Relaxed structures from a DFT study of the reaction SiCl2(g) → SiCl2* (addition to dangling bonds; the Si atom bridges the two sites) at neighbouring atoms of two dimers in one row (bare Ge and bare Ge) on clean Ge(001)-2×1

They can include metastable forms and reference structures, such as a clean host or a free molecule. Learned potentials proposed many of the starting structures, and made any amorphous part.

A slab (Cl2Ge112H34Si), relaxed in r2SCAN+rVV10 with the first 64 atoms held:
149
Lattice="16.001 0 0 0 16.001 0 0 0 27.5" pbc="T T F"
H 2 0.829 6
H 6 0.829 6
H 10.001 0.829 6
H 14.001 0.829 6
H 2 3.171 6
H 6 3.171 6
H 10.001 3.171 6
H 14.001 3.171 6
H 2 4.829 6
H 6 4.829 6
H 10.001 4.829 6
H 14.001 4.829 6
H 2 7.171 6
H 6 7.171 6
H 10.001 7.171 6
H 14.001 7.171 6
H 2 8.83 6
H 6 8.83 6
H 10.001 8.83 6
H 14.001 8.83 6
H 2 11.172 6
H 6 11.172 6
H 10.001 11.172 6
H 14.001 11.172 6
H 2 12.83 6
H 6 12.83 6
H 10.001 12.83 6
H 14.001 12.83 6
H 2 15.172 6
H 6 15.172 6
H 10.001 15.172 6
H 14.001 15.172 6
Ge 2 2 7
Ge 6 2 7
Ge 10.001 2 7
Ge 14.001 2 7
Ge 2 6 7
Ge 6 6 7
Ge 10.001 6 7
Ge 14.001 6 7
Ge 2 10.001 7
Ge 6 10.001 7
Ge 10.001 10.001 7
Ge 14.001 10.001 7
Ge 2 14.001 7
Ge 6 14.001 7
Ge 10.001 14.001 7
Ge 14.001 14.001 7
Ge 0 2 8.414
Ge 4 2 8.414
Ge 8.001 2 8.414
Ge 12.001 2 8.414
Ge 0 6 8.414
Ge 4 6 8.414
Ge 8.001 6 8.414
Ge 12.001 6 8.414
Ge 0 10.001 8.414
Ge 4 10.001 8.414
Ge 8.001 10.001 8.414
Ge 12.001 10.001 8.414
Ge 0 14.001 8.414
Ge 4 14.001 8.414
Ge 8.001 14.001 8.414
Ge 12.001 14.001 8.414
Ge 7.982 0.001 9.83
Ge 15.975 -0.001 9.832
Ge 4.021 4.004 9.837
Ge 7.94 4.003 9.834
Ge 11.994 4.005 9.838
Ge 15.934 4 9.824
Ge 4.055 7.992 9.815
Ge 7.983 7.995 9.815
Ge 12.074 7.986 9.804
Ge 15.994 7.998 9.822
Ge 4.01 12.008 9.817
Ge 7.953 12.004 9.816
Ge 12.04 12.017 9.803
Ge 15.948 12.005 9.819
Ge 4.061 15.998 9.831
Ge 12.037 15.994 9.843
Ge 1.965 3.997 11.144
Ge 2.034 7.998 11.148
Ge 10.043 7.965 11.101
Ge 1.973 11.998 11.148
Ge 10.004 12.042 11.103
Ge 2.025 15.998 11.147
Ge 9.953 4.026 11.19
Ge 10 15.985 11.188
Ge 13.961 3.996 11.328
Ge 6.017 7.977 11.309
Ge 14.032 7.997 11.314
Ge 5.973 12.011 11.302
Ge 13.986 12.018 11.319
Ge 6.034 15.998 11.346
Ge 14.012 15.992 11.344
Ge 5.984 4.013 11.359
Ge 10.12 10.003 12.357
Ge 1.994 1.998 12.537
Ge 1.987 5.996 12.535
Ge 2.024 9.998 12.538
Ge 1.993 13.998 12.538
Ge 9.991 2.005 12.557
Ge 9.932 6.037 12.585
Ge 9.982 13.978 12.584
Ge 5.977 9.998 12.711
Ge 5.996 2 12.809
Ge 13.994 2 12.798
Ge 6.014 6.017 12.843
Ge 13.999 6.001 12.781
Ge 14.045 10.004 12.75
Ge 5.988 13.983 12.809
Ge 13.973 13.998 12.819
Ge 8.184 9.993 13.752
Ge 11.931 10.013 13.996
Ge 3.903 1.869 14.137
Ge 0.081 2.12 14.133
Ge 0.074 5.862 14.134
Ge 11.896 6.049 14.103
Ge 3.899 6.131 14.132
Ge 3.939 9.862 14.136
Ge 0.103 10.124 14.119
Ge 0.078 13.858 14.134
Ge 3.9 14.123 14.138
Ge 11.86 14.08 14.146
Ge 11.908 1.865 14.151
Ge 8.082 2.143 14.158
Ge 8.055 13.906 14.215
Ge 8.091 5.972 14.251
Ge 3.003 4.001 14.92
Ge 0.981 7.991 14.907
Ge 3.023 11.986 14.924
Ge 0.979 15.988 14.918
Ge 9.033 0.032 14.987
Ge 10.957 3.969 14.962
Ge 11.218 8.082 15.311
Ge 8.718 8.196 15.332
Ge 8.808 11.767 15.326
Ge 11.296 11.977 15.287
Ge 0.611 3.991 15.747
Ge 3.367 7.997 15.748
Ge 0.627 11.987 15.747
Ge 8.588 4.019 15.789
Ge 3.369 15.997 15.751
Ge 11.421 15.98 15.751
H 11.787 8.106 16.74
H 11.803 11.883 16.737
Si 8.169 10.008 16.913
Cl 6.118 10.082 17.209
Cl 9.066 9.993 18.771

A slab (Cl2Ge112H32Si), relaxed in r2SCAN+rVV10 with the first 64 atoms held:
147
Lattice="16.001 0 0 0 16.001 0 0 0 27.5" pbc="T T F"
H 2 0.829 6
H 6 0.829 6
H 10.001 0.829 6
H 14.001 0.829 6
H 2 3.171 6
H 6 3.171 6
H 10.001 3.171 6
H 14.001 3.171 6
H 2 4.829 6
H 6 4.829 6
H 10.001 4.829 6
H 14.001 4.829 6
H 2 7.171 6
H 6 7.171 6
H 10.001 7.171 6
H 14.001 7.171 6
H 2 8.83 6
H 6 8.83 6
H 10.001 8.83 6
H 14.001 8.83 6
H 2 11.172 6
H 6 11.172 6
H 10.001 11.172 6
H 14.001 11.172 6
H 2 12.83 6
H 6 12.83 6
H 10.001 12.83 6
H 14.001 12.83 6
H 2 15.172 6
H 6 15.172 6
H 10.001 15.172 6
H 14.001 15.172 6
Ge 2 2 7
Ge 6 2 7
Ge 10.001 2 7
Ge 14.001 2 7
Ge 2 6 7
Ge 6 6 7
Ge 10.001 6 7
Ge 14.001 6 7
Ge 2 10.001 7
Ge 6 10.001 7
Ge 10.001 10.001 7
Ge 14.001 10.001 7
Ge 2 14.001 7
Ge 6 14.001 7
Ge 10.001 14.001 7
Ge 14.001 14.001 7
Ge 0 2 8.414
Ge 4 2 8.414
Ge 8.001 2 8.414
Ge 12.001 2 8.414
Ge 0 6 8.414
Ge 4 6 8.414
Ge 8.001 6 8.414
Ge 12.001 6 8.414
Ge 0 10.001 8.414
Ge 4 10.001 8.414
Ge 8.001 10.001 8.414
Ge 12.001 10.001 8.414
Ge 0 14.001 8.414
Ge 4 14.001 8.414
Ge 8.001 14.001 8.414
Ge 12.001 14.001 8.414
Ge 4.059 -0.002 9.828
Ge 15.981 0.001 9.826
Ge 4.018 4.005 9.838
Ge 7.938 4.004 9.838
Ge 11.988 4.005 9.843
Ge 15.928 4.002 9.826
Ge 4.056 7.991 9.813
Ge 7.991 7.997 9.824
Ge 12.082 7.987 9.807
Ge 15.997 7.998 9.82
Ge 4.008 12.007 9.816
Ge 7.945 12.003 9.817
Ge 12.045 12.018 9.8
Ge 15.948 12.004 9.819
Ge 7.98 15.995 9.832
Ge 12.044 15.993 9.839
Ge 2.025 0.003 11.146
Ge 1.96 4.001 11.145
Ge 10.057 7.94 11.114
Ge 2.035 7.998 11.145
Ge 1.972 11.998 11.148
Ge 10.006 12.025 11.092
Ge 9.947 4.025 11.201
Ge 10.009 15.985 11.183
Ge 6.027 0.006 11.344
Ge 14.021 0.009 11.333
Ge 13.955 4.007 11.333
Ge 6.014 7.971 11.307
Ge 14.043 7.99 11.315
Ge 5.967 12.008 11.308
Ge 13.983 12.011 11.32
Ge 5.98 4.022 11.36
Ge 10.099 9.997 12.369
Ge 1.99 2.001 12.538
Ge 1.985 6 12.537
Ge 2.018 9.998 12.537
Ge 1.988 14.001 12.531
Ge 9.987 1.991 12.557
Ge 9.93 6.026 12.628
Ge 9.95 13.952 12.583
Ge 5.958 9.988 12.711
Ge 5.988 2.009 12.806
Ge 13.985 2.009 12.797
Ge 13.968 6.007 12.798
Ge 14.029 10 12.752
Ge 5.964 13.991 12.799
Ge 14.002 14.008 12.792
Ge 6.019 6.024 12.854
Ge 8.156 9.967 13.762
Ge 11.94 9.817 14.05
Ge 3.898 1.875 14.138
Ge 11.896 1.914 14.141
Ge 0.073 2.131 14.131
Ge 0.061 5.867 14.124
Ge 3.896 6.136 14.133
Ge 3.927 9.858 14.14
Ge 0.093 10.122 14.112
Ge 0.083 13.868 14.134
Ge 3.885 14.128 14.137
Ge 11.907 14.164 14.135
Ge 8.07 2.176 14.151
Ge 11.893 6.192 14.161
Ge 8.021 13.934 14.206
Ge 8.083 6.017 14.285
Ge 0.974 0.003 14.918
Ge 2.998 4.007 14.92
Ge 10.994 4.062 14.919
Ge 0.972 7.99 14.905
Ge 3.016 11.985 14.918
Ge 11.171 11.963 14.863
Ge 8.99 0.063 14.981
Ge 8.857 8.214 15.335
Ge 8.728 11.788 15.312
Ge 0.606 4.002 15.742
Ge 0.619 11.985 15.74
Ge 3.364 0.002 15.751
Ge 11.389 0.031 15.76
Ge 8.631 4.039 15.774
Ge 3.357 7.995 15.754
Ge 11.406 8.078 15.78
Si 8.17 9.982 16.905
Cl 6.115 10.124 17.173
Cl 9.033 10.065 18.778
